Relaxed point defects in Sn3O4 (P21/c)

Each is one defect in a periodic cell, named by the atoms that it adds and removes. Nearby atoms may have rearranged, and its site needn't be the most stable one. Unless it was free, the lattice is the bulk crystal's, which may come from another functional.

P in place of one Sn atom (O32PSn23, charge +1), loosely relaxed in r2SCAN+rVV10:
56
Lattice="0 -9.6865 0 7.6651 -4.8433 5.7166 -8.6182 -4.8433 5.745" pbc="T T T"
O 0.699 -8.23 1.268
O 0.734 -3.318 1.343
O -0.926 -10.656 1.563
O -0.896 -5.753 1.59
Sn -0.215 -7.253 2.814
O -2.061 -8.171 2.875
O 1.662 -6.426 2.896
O -2.195 -3.309 2.856
Sn -0.331 -2.448 2.861
O 1.524 -11.034 3.029
Sn 2.328 -4.825 4.031
P 1.875 -9.862 4.098
Sn -5.784 -9.693 4.068
O 0.534 -8.89 4.101
Sn -5.798 -4.821 4.051
O 0.428 -3.872 4.141
O -1.218 -11.146 4.448
Sn 5.13 -12.041 4.539
Sn 5.11 -7.258 4.5
Sn -3.005 -7.235 4.524
O -1.067 -6.398 4.478
Sn -3.098 -12.134 4.57
O 1.404 -10.548 5.534
O -2.363 -13.702 5.708
O 5.793 -13.634 5.707
O -2.414 -8.803 5.74
O 5.82 -8.777 5.716
O -6.722 -5.718 5.749
O 1.442 -5.691 5.741
Sn -0.459 -4.855 5.729
O -6.693 -10.528 5.786
Sn -0.572 -9.69 5.751
Sn -8.575 -9.647 5.756
Sn -6.026 -12.133 6.946
Sn 2.116 -12.144 6.896
Sn 2.107 -7.281 6.9
O 0.221 -13.043 6.988
O 0.21 -8.245 6.972
Sn -6.017 -7.183 7.007
O -1.374 -15.49 7.308
O -1.433 -10.655 7.318
Sn 4.843 -9.701 7.337
Sn -3.267 -14.558 7.427
Sn 4.87 -14.536 7.374
Sn -3.315 -9.68 7.465
O 1.174 -11.175 8.511
O 1.188 -16.093 8.596
O -2.565 -12.998 8.584
Sn -0.694 -12.107 8.593
O -2.587 -8.116 8.598
Sn -0.697 -7.265 8.592
O 0.022 -13.529 9.902
O -0.017 -8.736 9.866
O -1.587 -15.966 10.184
O -1.634 -11.141 10.159
Sn -0.953 -9.684 11.442

P in place of one Sn atom (O32PSn23, charge -1), loosely relaxed in r2SCAN+rVV10:
56
Lattice="0 -9.6865 0 7.6651 -4.8433 5.7166 -8.6182 -4.8433 5.745" pbc="T T T"
O 0.732 -8.259 1.337
O 0.749 -3.342 1.327
O -0.968 -10.712 1.504
O -0.902 -5.769 1.575
O -1.992 -8.242 2.843
Sn -0.199 -7.237 2.845
O -2.163 -3.337 2.849
Sn -0.298 -2.443 2.844
O 1.665 -6.359 2.915
O 1.452 -10.972 3.074
P 1.865 -9.867 4.15
Sn -5.783 -4.873 4.106
Sn 2.375 -4.765 4.114
O 0.444 -3.871 4.142
Sn -5.744 -9.552 4.158
O 0.571 -8.817 4.186
Sn 5.055 -12.079 4.445
O -1.199 -11.132 4.424
Sn -3.103 -7.279 4.397
O -1.147 -6.355 4.431
Sn -3.07 -12.11 4.537
Sn 5.114 -7.24 4.473
O 1.404 -10.533 5.595
O -2.345 -13.662 5.705
O 5.852 -13.604 5.674
Sn -8.6 -9.649 5.737
O 5.808 -8.758 5.711
O -2.357 -8.749 5.694
O 1.384 -5.755 5.74
Sn -8.584 -4.861 5.75
Sn -0.472 -4.862 5.712
O -6.771 -10.591 5.757
Sn -0.551 -9.687 5.783
O -6.706 -5.777 5.787
O 0.23 -13.061 6.988
Sn 2.184 -12.244 7.021
Sn -6.028 -12.09 6.978
Sn -5.894 -7.355 6.959
Sn 2.111 -7.241 6.989
O 0.231 -8.255 7.053
O -1.371 -15.495 7.304
Sn 4.845 -14.511 7.284
O -1.512 -10.697 7.259
Sn 4.837 -9.73 7.328
Sn -3.385 -9.609 7.345
Sn -3.278 -14.599 7.38
O 1.11 -11.131 8.509
Sn -0.676 -16.929 8.636
O -2.582 -13.038 8.573
Sn -0.721 -12.109 8.554
O -2.537 -8.164 8.568
O 1.194 -16.019 8.651
O -0.008 -13.519 9.889
O 0.031 -8.699 9.938
O -1.659 -15.939 10.15
O -1.628 -11.132 10.129
